Relaxed structures: amorphous Hf53Si27Ba20 oxide

A learned potential made each cell by melting and quenching, and DFT then relaxed it at 0 K.

A cell of the glass, with its volume free (Ba7Hf19O63Si9), relaxed in r2SCAN+rVV10:
98
Lattice="11.24 0 0 0 11.24 0 0 0 11.24" pbc="T T T"
O 4.207 0.511 0.008
O 10.979 4.19 0.082
Ba 2.277 3.872 0.368
O 8.933 10.831 0.522
O 1.442 1.131 0.735
Hf 1.113 7.965 0.679
O 7.28 8.129 0.65
Hf 9.139 8.826 0.658
O 8.17 5 0.817
Hf 10.776 0.405 0.874
Si 5.238 1.391 0.994
Hf 6.567 6.329 1.007
O 2.406 6.532 1.074
O 11.098 9.602 1.14
O 10.429 7.078 1.153
O 2.7 9.644 1.213
Hf 10.006 5.181 1.48
O 4.199 2.55 1.668
O 4.938 6.978 1.915
O 10.1 1.819 2.112
O 5.973 0.63 2.176
O 5.641 4.382 2.737
O 9.015 8.985 2.724
O 1.255 8.177 2.792
Hf 3.251 6.902 2.925
O 0.574 11.104 2.918
Si 4.27 3.519 2.987
O 2.998 4.556 3.004
O 11.081 4.594 3.037
Ba 6.369 9.214 3.022
O 7.323 6.344 3.16
Hf 2.458 10.027 3.191
Hf 10.781 9.309 3.401
O 3.852 8.705 3.612
Hf 10.79 1.473 3.873
Si 6.351 5.323 3.922
O 1.266 2.389 4.348
O 4.328 2.676 4.354
O 3.159 0.113 4.494
Hf 1.261 4.577 4.48
O 9.999 10.917 4.54
O 4.999 6.169 4.567
O 2.196 6.43 4.689
Ba 6.696 1.656 4.8
O 9.385 2.385 5.04
O 6.956 4.363 5.022
O 1.548 9.315 4.971
O 10.409 8.339 5.207
O 7.429 9.533 5.532
Hf 2.893 1.818 5.58
O 0.075 5.564 5.686
Hf 0.864 7.48 5.905
O 2.26 3.764 6.122
Si 4.942 6.748 6.107
Hf 9.42 9.996 6.206
Ba 8.889 5.51 6.286
O 4.072 8.057 6.338
Hf 2.994 9.881 6.336
O 4.909 10.854 6.256
O 6.526 7.118 6.466
O 8.551 0.567 6.742
Si 9.239 2.079 6.661
O 1.953 0.433 6.802
Si 7.189 8.566 6.817
O 10.753 1.992 7.206
O 4.535 5.617 7.21
O 4.006 2.31 7.341
O 8.283 3.141 7.373
O 8.686 8.406 7.367
O 1.688 8.633 7.424
O 10.764 10.41 7.681
Hf 3.276 4.21 7.774
O 11.029 7.081 7.763
Si 5.274 10.52 7.79
O 6.347 9.296 8.015
Hf 0.737 0.956 8.367
O 3.876 9.98 8.396
O 1.838 5.428 8.505
O 5.891 0.563 8.564
Si 0.341 5.976 8.836
O 10.436 4.785 8.916
Hf 0.147 8.897 8.95
O 2.611 0.919 9.302
Ba 8.322 0.051 9.416
Hf 4.431 1.693 9.396
O 0.878 2.791 9.38
Ba 3.988 7.502 9.435
O 3.973 3.624 9.589
Ba 7.293 3.969 9.733
Si 10.714 3.428 9.873
O 9.566 2.335 10.045
O 9.71 8.815 9.972
O 0.241 11.113 10.046
O 0.533 6.918 10.133
O 1.748 9.055 10.221
O 5.831 5.948 10.493
O 5.978 2.098 10.941
Hf 2.319 10.96 10.946

A cell of the glass, with its volume free (Ba7Hf19O65Si10), relaxed in r2SCAN+rVV10:
101
Lattice="11.4956 0 0 0 11.4956 0 0 0 11.4956" pbc="T T T"
Hf 2.686 5.405 0.013
O 7.304 0.656 0.202
O 2.676 3.262 0.27
O 8.632 3.315 0.332
Hf 3.313 8.349 0.431
O 6.613 8.787 0.352
Hf 0.525 2.654 0.462
O 7.33 5.715 0.53
O 4.482 6.452 0.502
Hf 5.563 1.593 0.831
O 10.83 9.609 0.976
Hf 9.301 5.325 1.161
Si 0.932 9.865 1.23
O 10.248 7.076 1.309
Hf 7.392 10.423 1.287
O 10.603 1.81 1.625
O 1.673 8.501 1.736
Hf 8.628 1.908 1.866
O 10.973 4.358 1.921
O 5.578 11.081 1.945
O 2.545 5.392 1.993
Si 10.005 8.541 1.968
O 8.433 8.897 2.078
O 1.158 11.176 2.106
O 4.165 2.01 2.221
O 4.324 8.793 2.179
O 6.638 2.357 2.391
O 1.378 2.337 2.459
O 8.478 0.039 2.555
Ba 6.308 6.992 2.561
Hf 2.935 3.598 2.703
O 8.558 5.633 2.994
Si 4.66 10.136 2.983
Ba 0.704 6.729 3.354
O 9.044 2.977 3.523
O 10.588 8.622 3.457
Hf 11.107 3.06 3.555
O 3.51 10.998 3.615
O 4.659 4.188 3.747
Hf 1.744 0.521 3.802
Hf 5.296 2.185 3.95
O 1.567 4.165 4.215
O 5.709 9.681 4.195
O 0.015 1.418 4.596
O 3.265 1.94 4.609
O 0.928 10.374 4.724
Ba 9.719 10.66 4.719
O 6.27 0.707 4.838
Hf 8.428 4.722 4.765
O 6.437 5.559 4.8
O 10.519 4.224 5.213
Si 5.069 4.837 5.421
Si 6.049 10.724 5.439
O 3.513 5.505 5.53
Si 2.07 4.735 5.654
O 5.062 3.136 5.882
O 7.64 3.373 5.996
O 1.036 5.882 6.136
O 9.053 6.197 6.148
O 7.261 10.187 6.315
Si 1.188 10.566 6.302
O 2.022 0.513 6.36
O 4.667 11.012 6.387
Hf 3.407 1.921 6.74
O 2.195 3.525 6.747
O 2.298 9.418 6.725
Hf 10.636 5.322 6.9
O 5.48 5.218 7.063
O 11.355 10.736 7.161
Ba 7.02 7.562 7.336
Si 3.785 9.879 7.26
O 4.645 8.563 7.396
Hf 6.511 3.509 7.578
Ba 11.394 1.784 7.711
O 9.74 3.987 8.012
Ba 2.987 6.742 8.129
O 4.913 2.34 8.254
O 3.444 10.763 8.571
Ba 6.443 0.055 8.724
O 7.774 2.202 8.713
O 0.289 5.546 8.675
O 2.491 1.79 8.806
O 7.1 4.682 9.229
O 7.012 9.334 9.341
O 5.834 7.111 9.747
Hf 8.725 3.555 9.795
O 3.842 4.837 9.843
Hf 3.801 2.839 9.978
Si 11.192 4.852 9.998
O 10.894 3.169 10.112
Hf 2.543 0.03 10.171
Si 6.001 8.628 10.357
O 9.736 5.405 10.482
O 4.476 9.252 10.561
O 2.271 7.156 10.699
Hf 5.894 5.408 10.782
O 4.155 0.938 10.899
O 1.017 1.084 10.878
O 5.506 3.248 11.163
O 0.769 4.825 11.201
O 1.931 10.007 11.36

A cell of the glass, with its volume free (Ba8Hf19O64Si9), relaxed in r2SCAN+rVV10:
100
Lattice="11.4298 0 0 0 11.4298 0 0 0 11.4298" pbc="T T T"
Ba 10.726 0.513 0.311
O 5.108 7.632 0.326
Ba 8.913 4.284 0.394
O 6.734 10.538 0.394
O 9.918 7.258 0.504
O 3.544 0.744 0.639
O 1.451 2.144 0.595
O 7.292 8.243 1.43
O 6.369 3.215 1.719
O 4.105 4.915 1.72
O 6.536 5.839 1.703
Si 5.904 7.391 1.751
O 8.672 0.585 2.079
O 1.283 11.041 2.068
O 10.284 2.705 2.162
Si 5.629 4.59 2.208
Hf 7.568 10.358 2.208
Hf 2.348 1.252 2.276
O 9.441 9.477 2.397
Hf 9.601 7.499 2.502
O 9.902 5.401 2.59
O 6.023 0.215 2.898
O 3.982 2.425 2.894
O 1.534 5.533 2.909
O 1.555 3.005 3.017
O 5.088 7.893 2.997
Hf 11.309 4.105 3.193
Hf 3.141 4.271 3.397
Hf 5.869 2.058 3.503
O 11.268 7.718 3.609
Hf 9.343 1.612 3.656
O 5.434 4.395 3.834
O 8.085 7.031 3.806
O 7.726 2.511 4.173
O 7.184 9.506 4.202
Ba 0.258 10.206 4.244
O 2.672 0.65 4.357
Ba 4.541 9.968 4.427
Hf 1.308 6.712 4.498
O 10.612 2.933 4.759
Si 7.307 8.004 4.818
O 9.428 0.012 4.908
O 3.159 5.672 4.952
Ba 8.49 4.831 5.131
O 0.119 5.239 5.156
O 2.239 8.422 5.165
O 4.85 1.997 5.387
Si 3.208 1.694 5.499
O 2.368 3.114 5.5
O 6.002 7.32 5.528
O 6.408 11.372 5.823
O 8.317 8.331 6.06
Hf 8.164 10.516 6.174
Hf 4.582 6.171 6.271
Hf 0.537 3.618 6.406
O 7.025 3.404 6.701
O 0.899 10.33 6.816
O 3.107 1.027 6.956
Hf 6.205 1.478 7.06
O 4.268 9.714 7.116
Hf 2.442 8.803 7.159
O 0.324 1.854 7.324
O 8.209 0.866 7.421
O 9.879 3.632 7.49
O 8.979 6.12 7.503
O 3.472 7.09 7.501
O 0.707 7.777 7.641
O 9.515 9.747 7.644
O 1.17 4.796 7.826
O 5.453 5.201 7.777
O 6.884 9.516 7.827
Hf 1.595 0.433 8.079
Si 6.507 4.017 8.108
Hf 8.366 8.011 8.179
Si 5.39 10.067 8.247
Hf 9.848 1.617 8.32
Si 9.254 4.824 8.448
O 5.519 0.235 8.483
Hf 11.266 9.522 8.557
O 5.796 2.747 8.764
O 1.952 9.871 8.918
O 11.061 0.109 8.997
Hf 0.478 6.254 8.977
O 7.777 4.435 9.073
O 10.232 7.703 9.285
O 7.08 7.31 9.478
O 10.291 5.1 9.653
O 5.01 9.435 9.706
O 2.247 1.006 9.815
O 9.354 2.139 10.075
Ba 4.001 5.523 10.301
O 1.758 6.716 10.278
O 8.619 9.18 10.421
O 3.732 3.061 10.74
Si 9.978 8.389 10.807
Hf 6.59 8.763 10.819
O 11.254 9.402 10.752
Ba 5.94 1.414 11.006
Si 2.747 1.869 11.075
Ba 2.647 9.483 11.335
